Relaxed structures: Fm-3m BaO(100) on Cmc21 Bi2SiO5(110)

6 cells of BaO(100) on 2 of Bi2SiO5(110), with [001] along [001]; the film is strained by −2.8% and −3.7% in the plane and +2.6% along its normal. The learned potential PET-MAD placed the film on the substrate, for up to three pairs of terminations. DFT then relaxed up to 6 Å on each side of the interface, with the rest of the substrate held and the rest of the film rigid, and the same atoms of each slab alone.

The interface (42 Ba, 32 Bi, 122 O and 16 Si atoms), relaxed in r2SCAN+rVV10:
212
Lattice="5.3101 0 0 0 16.0916 0 0 0 53.76" pbc="T T F"
Bi 4.846 4.346 7.235
Bi 4.846 12.392 7.235
O 3.321 5.763 7.724
O 3.321 13.808 7.724
O 3.7 2.759 7.826
O 3.7 10.805 7.826
O 0.659 3.653 8.841
O 0.659 11.699 8.841
O 3.202 0.245 8.856
O 3.202 8.29 8.856
Bi 5.043 1.538 9.028
Si 3.053 6.719 9.002
Bi 5.043 9.583 9.028
Si 3.053 14.765 9.002
O 1.515 6.429 9.566
O 1.515 14.475 9.566
O 4.144 6.163 10.126
O 4.144 14.209 10.126
Bi 2.441 3.776 10.349
Bi 2.441 11.821 10.349
Si 0.353 6.205 10.741
Si 0.353 14.251 10.741
O 4.101 2.148 10.838
O 4.101 10.194 10.838
O 1.429 2.044 11.029
O 1.429 10.09 11.029
O 0.705 4.795 11.419
O 0.705 12.841 11.419
O 0.42 7.441 11.762
O 0.42 15.487 11.762
Bi 2.646 0.336 11.91
Bi 2.646 8.382 11.91
Bi 5.302 2.786 12.587
Bi 5.302 10.832 12.587
O 3.047 3.943 12.657
O 3.047 11.989 12.657
O 4.106 1.097 13.47
O 4.106 9.143 13.47
O 1.451 1.062 13.568
O 3.047 6.556 13.601
O 1.451 9.107 13.568
O 3.047 14.602 13.601
Si 2.939 4.976 13.885
Si 2.939 13.022 13.885
Bi 0.021 7.507 14.222
Bi 0.021 15.553 14.222
O 1.522 4.688 14.684
O 1.522 12.733 14.684
O 4.177 4.599 14.929
O 4.177 12.645 14.929
Bi 2.676 1.78 15.391
Bi 2.676 9.825 15.391
Si 0.284 4.311 15.727
Si 0.284 12.357 15.727
O 4.106 0.179 16.045
O 0.392 2.731 16.012
O 4.106 8.225 16.045
O 0.392 10.777 16.012
O 1.451 0.144 16.143
O 1.451 8.19 16.143
O 0.392 5.344 16.956
O 0.392 13.39 16.956
Bi 2.676 6.473 17.086
Bi 2.676 14.518 17.086
Bi 0.021 0.957 17.668
Bi 0.021 9.003 17.668
O 3.047 2.085 17.799
O 3.047 10.131 17.799
O 4.106 7.285 18.612
O 4.106 15.331 18.612
O 3.047 4.699 18.743
O 1.451 7.25 18.71
O 3.047 12.744 18.743
O 1.451 15.296 18.71
Si 2.939 3.119 19.027
Si 2.939 11.165 19.027
Bi 0.021 5.65 19.363
Bi 0.021 13.696 19.363
O 1.522 2.83 19.826
O 1.522 10.876 19.826
O 4.177 2.742 20.07
O 4.177 10.788 20.07
Bi 2.676 7.968 20.533
Bi 2.676 16.014 20.533
Si 0.284 2.453 20.869
Si 0.284 10.499 20.869
O 0.392 0.874 21.153
O 4.106 6.368 21.187
O 0.392 8.919 21.153
O 4.106 14.414 21.187
O 1.451 6.332 21.285
O 1.451 14.378 21.285
O 0.419 3.486 22.096
O 0.423 11.538 22.093
Bi 2.547 4.583 22.286
Bi 2.713 12.662 22.264
Bi 5.29 7.199 22.767
Bi 0.015 15.249 22.77
O 3.004 0.29 22.859
O 3.01 8.339 22.856
O 1.387 5.446 23.902
O 4.003 5.517 23.871
O 1.483 13.538 23.882
O 4.086 13.525 23.854
O 2.892 2.825 24.018
O 3.018 10.892 23.985
Si 2.914 9.297 24.141
Si 2.838 1.224 24.155
Bi 0.219 11.903 24.701
Bi 5.171 3.878 24.776
O 1.416 0.799 24.889
O 1.493 8.96 24.918
O 4.081 0.737 25.144
O 4.163 8.748 25.1
Bi 2.635 6.105 25.587
Bi 2.748 14.097 25.606
Si 0.175 0.669 26.011
Si 0.259 8.745 26.009
O 3.842 4.503 26.402
O 1.679 12.442 26.364
O 4.284 12.666 26.398
O 1.252 4.614 26.453
O 0.441 7.363 26.756
O 0.34 15.389 26.785
O 0.226 2.014 26.921
O 0.12 10.063 26.945
Bi 2.336 2.912 27.036
Bi 3.263 10.928 27.04
Ba 4.318 14.16 28.874
O 1.952 3.364 29.047
Ba 1.443 6.122 28.982
O 3.698 11.427 29.027
Ba 1.523 0.407 29.415
Ba 4.204 8.475 29.435
Ba 4.526 3.273 29.556
Ba 1.15 11.313 29.601
O 4.103 0.567 29.701
O 4.257 5.936 29.721
O 1.62 8.639 29.746
O 1.409 13.957 29.717
O 1.497 0.657 32.121
O 4.226 8.707 32.104
O 4.303 3.255 32.169
O 1.404 11.304 32.211
Ba 4.177 0.501 32.276
Ba 4.187 5.965 32.295
Ba 1.541 8.556 32.305
Ba 1.522 14.018 32.295
Ba 1.623 3.28 32.398
Ba 4.082 11.339 32.413
O 1.514 5.866 32.503
O 4.192 13.911 32.535
Ba 1.526 0.584 35.176
O 4.181 0.584 35.176
O 1.526 3.266 35.176
Ba 4.181 3.266 35.176
Ba 1.526 5.947 35.176
O 4.181 5.947 35.176
O 1.526 8.63 35.176
Ba 4.181 8.63 35.176
Ba 1.526 11.311 35.176
O 4.181 11.311 35.176
O 1.526 13.993 35.176
Ba 4.181 13.993 35.176
O 1.526 0.584 38.006
Ba 4.181 0.584 38.006
Ba 1.526 3.266 38.006
O 4.181 3.266 38.006
O 1.526 5.947 38.006
Ba 4.181 5.947 38.006
Ba 1.526 8.63 38.006
O 4.181 8.63 38.006
O 1.526 11.311 38.006
Ba 4.181 11.311 38.006
Ba 1.526 13.993 38.006
O 4.181 13.993 38.006
Ba 1.526 0.584 40.836
O 4.181 0.584 40.836
O 1.526 3.266 40.836
Ba 4.181 3.266 40.836
Ba 1.526 5.947 40.836
O 4.181 5.947 40.836
O 1.526 8.63 40.836
Ba 4.181 8.63 40.836
Ba 1.526 11.311 40.836
O 4.181 11.311 40.836
O 1.526 13.993 40.836
Ba 4.181 13.993 40.836
O 1.522 0.585 43.748
Ba 4.18 0.584 43.681
Ba 1.525 3.266 43.681
O 4.177 3.267 43.748
O 1.522 5.948 43.748
Ba 4.18 5.948 43.681
Ba 1.525 8.63 43.681
O 4.177 8.63 43.748
O 1.522 11.312 43.748
Ba 4.18 11.312 43.681
Ba 1.525 13.994 43.681
O 4.177 13.994 43.748
O 4.18 0.574 46.316
O 1.525 3.256 46.316
O 4.18 5.938 46.316
O 1.525 8.62 46.316
O 4.18 11.302 46.316
O 1.525 13.983 46.316
Ba 1.527 0.581 46.498
Ba 4.182 3.263 46.498
Ba 1.527 5.945 46.498
Ba 4.182 8.627 46.498
Ba 1.527 11.309 46.498
Ba 4.182 13.991 46.498

The strained slab of Fm-3m BaO(100) alone (42 Ba and 42 O atoms), relaxed in r2SCAN+rVV10:
84
Lattice="5.3101 0 0 0 16.0916 0 0 0 30.24" pbc="T T F"
Ba 1.522 0.586 6.643
Ba 4.177 3.267 6.642
Ba 1.522 5.949 6.641
Ba 4.177 8.632 6.642
Ba 1.522 11.313 6.642
Ba 4.178 13.995 6.642
O 4.178 0.584 6.813
O 1.523 3.267 6.813
O 4.178 5.948 6.812
O 1.523 8.63 6.813
O 4.178 11.312 6.813
O 1.523 13.994 6.813
O 1.522 0.586 9.341
O 4.177 3.267 9.344
O 1.522 5.95 9.344
O 4.177 8.631 9.343
O 1.522 11.313 9.342
O 4.177 13.995 9.345
Ba 4.178 0.586 9.451
Ba 1.523 3.268 9.451
Ba 4.178 5.95 9.45
Ba 1.523 8.631 9.451
Ba 4.178 11.313 9.451
Ba 1.523 13.995 9.451
Ba 1.525 0.588 12.294
O 4.18 0.588 12.294
O 1.525 3.27 12.294
Ba 4.18 3.27 12.294
Ba 1.525 5.952 12.294
O 4.18 5.952 12.294
O 1.525 8.634 12.294
Ba 4.18 8.634 12.294
Ba 1.525 11.316 12.294
O 4.18 11.316 12.294
O 1.525 13.998 12.294
Ba 4.18 13.998 12.294
O 1.525 0.588 15.124
Ba 4.18 0.588 15.124
Ba 1.525 3.27 15.124
O 4.18 3.27 15.124
O 1.525 5.952 15.124
Ba 4.18 5.952 15.124
Ba 1.525 8.634 15.124
O 4.18 8.634 15.124
O 1.525 11.316 15.124
Ba 4.18 11.316 15.124
Ba 1.525 13.998 15.124
O 4.18 13.998 15.124
Ba 1.525 0.588 17.954
O 4.18 0.588 17.954
O 1.525 3.27 17.954
Ba 4.18 3.27 17.954
Ba 1.525 5.952 17.954
O 4.18 5.952 17.954
O 1.525 8.634 17.954
Ba 4.18 8.634 17.954
Ba 1.525 11.316 17.954
O 4.18 11.316 17.954
O 1.525 13.998 17.954
Ba 4.18 13.998 17.954
Ba 4.179 0.589 20.799
Ba 1.524 3.27 20.799
Ba 4.179 5.952 20.799
Ba 1.524 8.634 20.799
Ba 4.179 11.316 20.799
Ba 1.524 13.998 20.799
O 1.521 0.589 20.866
O 4.176 3.271 20.866
O 1.521 5.953 20.866
O 4.176 8.634 20.866
O 1.521 11.316 20.866
O 4.176 13.998 20.866
O 4.179 0.578 23.433
O 1.524 3.26 23.433
O 4.179 5.942 23.433
O 1.524 8.624 23.433
O 4.179 11.306 23.433
O 1.524 13.988 23.433
Ba 1.525 0.585 23.615
Ba 4.18 3.267 23.615
Ba 1.525 5.949 23.615
Ba 4.18 8.631 23.615
Ba 1.525 11.313 23.615
Ba 4.18 13.995 23.615
